Relaxed structures from a DFT study of Be on Ga's site at the perfect screw dislocation in GaP (F-43m)

They can include metastable forms and reference structures, such as a clean host or a free molecule. Learned potentials proposed many of the starting structures, and made any amorphous part.

The defect in the dipole's cell (BeGa287P288, charge -1), relaxed in r2SCAN:
576
Lattice="20.4179 -18.8984 1.9269 19.8643 18.8984 -1.9277 0 0 15.4207" pbc="T T T"
Ga 28.942 9.832 -0.936
P 13.311 8.984 -0.712
P 26.704 9.093 -0.727
Ga 13.308 6.625 -0.643
Ga 15.536 9.786 -0.57
Ga 24.45 13.032 -0.573
P 17.799 5.886 -0.481
P 24.485 5.923 -0.538
Ga 20.024 6.691 -0.465
P 20.009 9.055 -0.507
Ga 22.236 9.859 -0.546
P 15.532 12.147 -0.536
P 22.224 12.224 -0.487
Ga 17.752 12.956 -0.453
Ga 24.523 3.551 -0.363
Ga 17.833 3.526 -0.338
P 17.73 15.316 -0.311
Ga 19.941 16.136 -0.284
Ga 22.38 0.407 -0.018
Ga 39.151 0.386 0.025
P 19.87 18.491 -0.029
P 26.638 -0.306 0.07
Ga 5.564 0.46 0.098
Ga 28.81 0.512 0.241
P 24.704 -3.506 0.375
Ga 13.578 -2.843 0.368
P 5.475 2.808 0.37
Ga 34.577 3.467 0.41
Ga 26.911 -2.63 0.46
P 32.358 2.63 0.57
Ga 7.7 3.558 0.609
Ga 11.348 -6.055 0.743
P 11.395 -3.735 0.662
P 7.701 5.928 0.712
P 29.219 -6.67 0.815
Ga 30.066 6.671 0.869
P 30.078 9.04 0.943
Ga 9.933 6.674 1.029
P 9.938 9.04 0.951
P 9.088 -6.703 1.073
Ga 31.437 -5.897 1.157
Ga 27.771 3.638 1.25
P 27.818 5.98 1.167
Ga 12.179 9.786 1.168
Ga 25.59 9.879 1.24
P 31.413 -3.505 1.252
P 12.24 2.679 1.296
P 14.441 5.857 1.328
P 25.59 12.249 1.309
Ga 16.668 6.654 1.424
Ga 23.373 6.717 1.393
P 16.658 9.017 1.375
P 23.361 9.083 1.366
Ga 18.883 9.822 1.421
Ga 14.403 12.933 1.376
P 4.554 -3.5 1.52
Ga 33.658 -2.807 1.526
Ga 6.767 -2.663 1.452
P 10.304 -0.552 1.503
P 25.625 2.659 1.515
Ga 14.458 3.493 1.471
P 21.146 5.914 1.468
P 18.87 12.184 1.47
Ga 21.092 12.992 1.465
P 18.955 2.739 1.623
Ga 21.177 3.549 1.605
P 21.058 15.352 1.617
P 33.513 -0.457 1.831
Ga 12.444 0.354 1.846
Be 25.584 0.428 1.806
P 16.83 -0.434 1.95
P 23.559 -0.319 1.908
Ga 2.196 0.422 1.927
Ga 19.042 0.384 1.899
Ga 35.759 0.357 1.93
P 6.686 -0.324 2.005
P 19.222 -16.156 2.202
Ga 21.437 -15.335 2.217
P 21.355 -3.53 2.198
Ga 16.89 -2.79 2.189
Ga 23.564 -2.659 2.227
P 19.152 -6.71 2.348
P 14.675 -3.605 2.314
P 35.724 2.706 2.291
Ga 4.36 3.589 2.31
P 21.414 -12.976 2.35
Ga 16.932 -12.25 2.394
Ga 23.637 -12.168 2.423
P 16.931 -9.885 2.445
Ga 19.157 -9.072 2.396
Ga 14.682 -5.965 2.443
Ga 21.376 -5.888 2.351
P 14.705 -13.06 2.49
P 23.636 -9.806 2.451
P 25.865 -6.634 2.508
P 28.122 -3.473 2.518
Ga 10.198 -2.801 2.499
Ga 25.862 -8.993 2.581
P 8.826 2.887 2.623
Ga 31.197 3.485 2.629
Ga 12.452 -9.114 2.653
P 12.46 -6.756 2.667
Ga 28.103 -5.842 2.686
P 31.215 5.859 2.726
Ga 28.819 0.545 2.86
Ga 8.745 0.565 2.896
Ga 28.947 9.849 2.919
P 11.08 5.872 3.023
P 32.599 -6.756 3.08
Ga 7.963 -5.864 3.06
P 28.951 2.871 3.118
Ga 11.08 3.499 3.121
Ga 26.707 6.728 3.139
P 13.299 9.018 3.146
P 26.711 9.094 3.139
P 7.987 -3.486 3.22
Ga 13.31 6.65 3.214
Ga 30.322 -2.79 3.25
P 24.49 5.925 3.308
P 20.007 9.048 3.347
Ga 15.531 9.798 3.285
Ga 22.234 9.852 3.308
P 15.522 12.16 3.319
Ga 24.449 13.024 3.276
P 34.81 -3.606 3.432
Ga 24.53 3.549 3.391
P 17.793 5.875 3.374
Ga 20.019 6.684 3.386
P 22.224 12.216 3.366
Ga 17.745 12.964 3.404
Ga 3.407 -2.724 3.505
P 15.593 2.702 3.457
P 22.298 2.773 3.548
Ga 17.82 3.512 3.514
P 17.715 15.325 3.547
Ga 37.022 -2.792 3.556
P 26.726 -0.316 3.628
Ga 19.929 16.142 3.576
P 3.265 -0.378 3.835
P 20.175 -0.402 3.84
P 36.959 -0.435 3.796
Ga 15.638 0.355 3.818
Ga 22.386 0.408 3.771
Ga 39.164 0.387 3.847
P 19.844 18.498 3.839
P 13.387 -0.459 3.919
Ga 32.558 0.35 3.905
Ga 5.446 0.428 3.919
P 22.563 -16.122 4.121
P 18.015 -3.579 4.128
Ga 20.229 -2.755 4.094
Ga 18.082 -15.381 4.159
P 24.694 -3.49 4.214
Ga 13.527 -2.809 4.221
P 30.416 -0.544 4.249
P 5.486 2.799 4.227
P 18.063 -13.018 4.301
Ga 20.287 -12.204 4.286
P 20.282 -9.842 4.325
P 22.503 -6.668 4.303
Ga 18.033 -5.937 4.269
Ga 26.893 -2.608 4.262
Ga 34.585 3.492 4.281
P 24.759 -12.951 4.356
Ga 15.811 -9.109 4.389
Ga 22.508 -9.029 4.362
P 15.812 -6.749 4.355
Ga 24.728 -5.847 4.389
Ga 13.582 -12.273 4.462
Ga 26.984 -12.162 4.528
P 13.589 -9.913 4.531
P 26.984 -9.805 4.531
P 11.28 -3.51 4.498
P 32.371 2.678 4.453
Ga 7.69 3.675 4.505
Ga 11.299 -5.906 4.591
P 7.684 6.005 4.58
P 29.228 -6.696 4.671
Ga 30.068 6.665 4.715
Ga 29.22 -9.054 4.753
P 9.941 9.05 4.809
P 30.078 9.035 4.791
P 9.08 -6.678 4.934
Ga 9.938 6.687 4.884
Ga 31.488 -6.047 5.004
P 27.839 5.922 5.032
P 31.531 -3.73 5.083
Ga 27.836 3.545 5.13
Ga 12.179 9.792 5.056
Ga 25.58 9.883 5.091
P 12.227 2.632 5.181
P 14.435 5.839 5.179
Ga 23.369 6.707 5.24
P 16.657 9.013 5.225
P 23.358 9.075 5.219
P 25.575 12.244 5.167
Ga 14.403 12.929 5.247
Ga 6.786 -2.7 5.28
Ga 14.451 3.469 5.334
P 21.141 5.914 5.322
Ga 16.663 6.648 5.278
Ga 18.883 9.821 5.273
P 18.874 12.185 5.32
Ga 21.098 12.995 5.316
P 4.561 -3.514 5.368
Ga 33.711 -2.843 5.379
P 25.615 2.797 5.365
Ga 21.174 3.552 5.448
Ga 8.717 0.523 5.514
P 18.954 2.74 5.472
P 21.069 15.358 5.464
Ga 25.723 0.443 5.598
P 33.773 -0.487 5.7
P 16.83 -0.44 5.743
Ga 19.034 0.383 5.714
P 6.578 -0.372 5.793
P 23.493 -0.362 5.755
Ga 2.188 0.422 5.812
Ga 35.923 0.361 5.787
Ga 12.356 0.318 5.914
Ga 16.883 -2.794 6.027
P 19.223 -16.158 6.05
Ga 21.437 -15.341 6.066
P 14.669 -3.612 6.137
P 21.351 -3.535 6.06
Ga 23.57 -2.706 6.092
P 35.753 2.704 6.14
Ga 4.357 3.588 6.15
P 21.416 -12.981 6.203
P 19.153 -6.709 6.208
Ga 21.377 -5.894 6.209
Ga 16.937 -12.241 6.253
Ga 23.639 -12.171 6.278
P 16.934 -9.878 6.305
P 23.632 -9.811 6.304
Ga 19.159 -9.069 6.254
Ga 14.681 -5.972 6.283
P 28.085 -3.503 6.337
P 14.713 -13.043 6.356
Ga 25.861 -9.015 6.43
P 25.855 -6.655 6.355
P 8.821 2.763 6.412
Ga 12.451 -9.117 6.474
P 12.452 -6.755 6.462
Ga 28.084 -5.863 6.525
Ga 31.173 3.497 6.509
Ga 10.197 -2.895 6.567
P 30.428 -0.573 6.556
P 31.203 5.868 6.586
Ga 28.943 9.833 6.772
Ga 7.944 -5.877 6.927
Ga 30.329 -2.898 6.892
P 10.292 -0.57 6.909
P 11.066 5.866 6.874
P 32.594 -6.749 6.994
P 28.959 2.759 7.043
Ga 11.041 3.499 6.951
Ga 26.702 6.739 6.97
P 13.311 8.984 6.999
P 26.704 9.095 6.982
P 7.948 -3.513 7.106
Ga 13.308 6.625 7.067
Ga 15.536 9.785 7.14
Ga 24.451 13.032 7.137
P 17.8 5.886 7.229
P 24.484 5.936 7.166
Ga 20.024 6.691 7.242
P 20.01 9.055 7.203
Ga 22.237 9.857 7.162
P 15.532 12.147 7.174
P 22.225 12.223 7.222
P 34.806 -3.611 7.319
P 15.619 2.708 7.317
Ga 24.507 3.571 7.298
Ga 17.752 12.956 7.258
Ga 37.016 -2.795 7.428
Ga 3.42 -2.716 7.354
P 22.285 2.774 7.402
Ga 17.833 3.527 7.369
P 17.73 15.316 7.4
Ga 19.941 16.136 7.427
Ga 32.485 0.314 7.545
Ga 22.343 0.416 7.638
P 3.346 -0.366 7.694
P 20.129 -0.401 7.689
P 26.715 -0.371 7.652
P 36.956 -0.441 7.712
Ga 15.799 0.365 7.667
Ga 39.152 0.386 7.734
P 19.869 18.491 7.682
P 13.645 -0.485 7.755
Ga 5.564 0.46 7.808
Ga 20.214 -2.756 7.949
Ga 28.852 0.517 7.947
P 22.557 -16.12 7.98
Ga 18.098 -15.371 8.014
P 17.996 -3.574 7.981
Ga 20.293 -12.203 8.139
Ga 18.023 -5.934 8.124
P 24.705 -3.511 8.082
Ga 13.579 -2.842 8.077
P 5.475 2.807 8.081
Ga 34.581 3.467 8.12
P 18.072 -13.013 8.155
P 24.761 -12.95 8.214
P 20.285 -9.844 8.18
Ga 15.803 -9.103 8.246
Ga 22.51 -9.034 8.218
P 15.798 -6.74 8.212
P 22.502 -6.675 8.16
Ga 24.729 -5.867 8.246
Ga 26.931 -2.692 8.168
Ga 13.573 -12.256 8.32
P 32.363 2.629 8.278
Ga 7.7 3.558 8.319
Ga 26.981 -12.143 8.412
P 13.571 -9.886 8.387
P 26.985 -9.788 8.4
P 11.395 -3.735 8.372
P 7.701 5.928 8.422
P 29.221 -6.672 8.523
Ga 11.349 -6.054 8.452
Ga 29.227 -9.041 8.612
Ga 30.076 6.68 8.578
Ga 9.933 6.674 8.74
P 9.938 9.041 8.663
P 30.081 9.046 8.653
P 9.088 -6.702 8.782
Ga 31.44 -5.903 8.868
P 27.824 5.999 8.878
Ga 12.179 9.785 8.879
Ga 25.59 9.88 8.95
P 31.418 -3.51 8.961
P 12.24 2.679 9.007
Ga 27.83 3.666 8.954
P 14.441 5.856 9.038
P 25.59 12.249 9.019
Ga 16.669 6.654 9.135
Ga 23.37 6.719 9.103
P 16.659 9.016 9.085
P 23.361 9.084 9.076
Ga 18.884 9.821 9.132
Ga 14.403 12.932 9.088
P 4.554 -3.5 9.23
Ga 33.662 -2.809 9.236
Ga 6.767 -2.663 9.162
P 10.305 -0.552 9.214
P 25.628 2.793 9.23
Ga 14.459 3.493 9.182
P 21.144 5.915 9.179
P 18.871 12.183 9.18
Ga 21.093 12.991 9.175
P 18.954 2.74 9.333
Ga 21.172 3.552 9.316
P 21.059 15.351 9.327
P 33.522 -0.459 9.541
Ga 25.594 0.42 9.54
P 23.41 -0.379 9.622
Ga 2.196 0.422 9.637
Ga 12.446 0.354 9.556
Ga 19.037 0.386 9.61
Ga 35.766 0.357 9.64
P 16.828 -0.434 9.66
P 6.686 -0.324 9.715
P 19.223 -16.156 9.912
Ga 21.437 -15.336 9.927
P 21.338 -3.546 9.911
Ga 16.89 -2.791 9.899
Ga 23.555 -2.724 9.949
P 14.675 -3.605 10.025
P 35.726 2.705 10.002
Ga 4.36 3.588 10.02
P 21.415 -12.976 10.06
Ga 16.933 -12.251 10.105
Ga 23.637 -12.169 10.133
Ga 19.155 -9.076 10.107
P 19.147 -6.715 10.059
Ga 21.37 -5.902 10.063
P 14.706 -13.06 10.2
P 16.93 -9.886 10.155
P 23.636 -9.807 10.162
P 25.865 -6.636 10.22
Ga 14.683 -5.964 10.153
P 28.126 -3.48 10.235
Ga 10.198 -2.801 10.209
Ga 25.862 -8.997 10.291
P 8.826 2.886 10.333
Ga 31.212 3.49 10.34
Ga 12.456 -9.111 10.363
P 12.46 -6.754 10.377
Ga 28.105 -5.853 10.397
P 31.218 5.863 10.436
Ga 8.745 0.565 10.606
Ga 28.878 0.559 10.562
Ga 28.948 9.851 10.631
P 11.08 5.872 10.734
P 32.599 -6.757 10.792
Ga 7.964 -5.864 10.77
P 28.963 2.881 10.839
Ga 11.08 3.499 10.832
P 7.987 -3.486 10.93
Ga 13.31 6.65 10.925
Ga 26.709 6.732 10.857
P 13.299 9.017 10.857
P 26.711 9.097 10.851
Ga 30.334 -2.799 10.958
P 24.485 5.942 11.027
Ga 15.531 9.797 10.995
Ga 22.234 9.852 11.021
P 15.522 12.16 11.03
Ga 24.449 13.024 10.987
P 34.81 -3.607 11.144
P 17.793 5.875 11.085
Ga 20.019 6.684 11.099
P 20.008 9.047 11.058
P 22.224 12.215 11.076
Ga 17.745 12.964 11.115
Ga 3.407 -2.725 11.215
P 15.594 2.701 11.168
Ga 17.82 3.512 11.229
Ga 24.511 3.577 11.155
Ga 37.022 -2.792 11.267
P 22.292 2.774 11.263
P 17.715 15.325 11.259
Ga 19.929 16.142 11.287
P 3.265 -0.378 11.546
P 36.959 -0.435 11.509
P 26.825 -0.318 11.469
Ga 15.64 0.355 11.532
Ga 22.352 0.417 11.538
P 13.389 -0.459 11.63
P 20.155 -0.405 11.559
Ga 5.446 0.428 11.629
Ga 32.574 0.352 11.616
Ga 39.164 0.387 11.558
P 19.844 18.497 11.55
P 22.563 -16.122 11.832
P 18.011 -3.58 11.839
Ga 20.226 -2.76 11.813
Ga 18.084 -15.381 11.869
P 24.696 -3.495 11.937
Ga 13.527 -2.809 11.933
P 5.486 2.799 11.937
P 18.064 -13.019 12.011
Ga 20.287 -12.205 11.996
P 20.282 -9.843 12.036
P 22.501 -6.671 12.015
Ga 18.032 -5.939 11.981
Ga 26.911 -2.655 12.008
P 30.438 -0.555 11.955
Ga 34.588 3.492 11.993
P 24.759 -12.952 12.067
Ga 15.812 -9.109 12.1
Ga 22.508 -9.032 12.073
P 15.811 -6.749 12.066
Ga 24.728 -5.856 12.104
Ga 13.586 -12.271 12.172
Ga 26.984 -12.163 12.238
P 13.589 -9.912 12.242
P 26.984 -9.806 12.243
P 11.28 -3.509 12.208
P 32.374 2.677 12.167
Ga 7.69 3.674 12.215
Ga 11.3 -5.906 12.302
P 7.684 6.005 12.291
P 29.226 -6.693 12.388
Ga 30.068 6.665 12.428
Ga 29.219 -9.053 12.466
P 30.078 9.034 12.502
P 9.941 9.05 12.521
P 9.08 -6.677 12.644
Ga 9.938 6.687 12.595
Ga 31.487 -6.049 12.716
P 27.838 5.922 12.746
P 31.529 -3.732 12.798
Ga 12.178 9.793 12.767
Ga 25.579 9.883 12.805
P 12.227 2.631 12.891
Ga 27.834 3.546 12.857
P 14.435 5.839 12.89
P 16.657 9.013 12.935
P 23.357 9.077 12.934
P 25.575 12.244 12.878
Ga 6.786 -2.7 12.99
Ga 14.451 3.468 13.045
P 21.141 5.914 13.035
Ga 16.664 6.647 12.989
Ga 23.366 6.709 12.967
Ga 18.883 9.821 12.985
P 18.874 12.185 13.03
Ga 14.403 12.93 12.958
Ga 21.098 12.995 13.026
P 4.561 -3.514 13.078
Ga 33.71 -2.843 13.091
P 25.614 2.796 13.094
Ga 8.717 0.523 13.225
P 18.955 2.739 13.186
Ga 21.175 3.552 13.177
P 21.069 15.358 13.174
P 33.77 -0.488 13.419
Ga 19.034 0.383 13.444
Ga 25.726 0.446 13.414
P 6.578 -0.373 13.503
P 16.83 -0.44 13.459
P 23.494 -0.36 13.479
Ga 2.188 0.422 13.523
Ga 35.921 0.361 13.501
Ga 12.356 0.318 13.625
Ga 16.883 -2.794 13.741
P 19.223 -16.158 13.762
Ga 21.437 -15.341 13.777
P 14.669 -3.612 13.848
P 21.349 -3.536 13.775
Ga 23.567 -2.706 13.816
P 21.416 -12.981 13.914
P 19.152 -6.709 13.919
Ga 21.376 -5.894 13.922
P 35.753 2.703 13.853
Ga 4.357 3.588 13.86
Ga 16.937 -12.241 13.963
Ga 23.639 -12.171 13.989
P 16.934 -9.878 14.016
P 23.632 -9.812 14.016
Ga 19.159 -9.07 13.965
Ga 14.681 -5.972 13.994
P 14.713 -13.043 14.067
Ga 25.861 -9.016 14.142
P 25.853 -6.656 14.07
P 28.077 -3.496 14.07
P 8.821 2.762 14.123
Ga 12.45 -9.117 14.185
P 12.452 -6.755 14.173
Ga 28.079 -5.858 14.243
Ga 31.162 3.495 14.225
Ga 10.197 -2.895 14.278
P 30.406 -0.562 14.263
P 31.201 5.866 14.297
Ga 7.943 -5.877 14.639
Ga 30.327 -2.887 14.602
P 10.291 -0.57 14.619
P 11.066 5.866 14.584
P 32.593 -6.748 14.707
Ga 11.041 3.499 14.661
Ga 26.698 6.735 14.688
P 7.948 -3.513 14.817
P 28.952 2.758 14.762
P 34.805 -3.611 15.031
P 15.618 2.708 15.028
Ga 37.015 -2.795 15.139
Ga 3.42 -2.716 15.064
P 22.291 2.767 15.116
Ga 32.468 0.316 15.257
P 3.346 -0.366 15.404
P 20.149 -0.398 15.408
P 36.955 -0.441 15.425
Ga 15.797 0.365 15.381
P 13.644 -0.486 15.467
P 22.557 -16.12 15.691
Ga 18.097 -15.371 15.725
P 17.998 -3.572 15.692
Ga 20.216 -2.75 15.667
Ga 20.292 -12.203 15.85
Ga 18.023 -5.932 15.836
P 18.072 -13.013 15.866
P 24.76 -12.949 15.925
P 20.285 -9.843 15.891
Ga 22.509 -9.032 15.929
P 15.799 -6.74 15.923
P 22.503 -6.674 15.871
Ga 13.57 -12.257 16.031
Ga 15.802 -9.103 15.957
Ga 24.727 -5.857 15.959
Ga 26.981 -12.143 16.122
P 13.57 -9.887 16.098
P 26.985 -9.788 16.111
Ga 29.226 -9.038 16.323
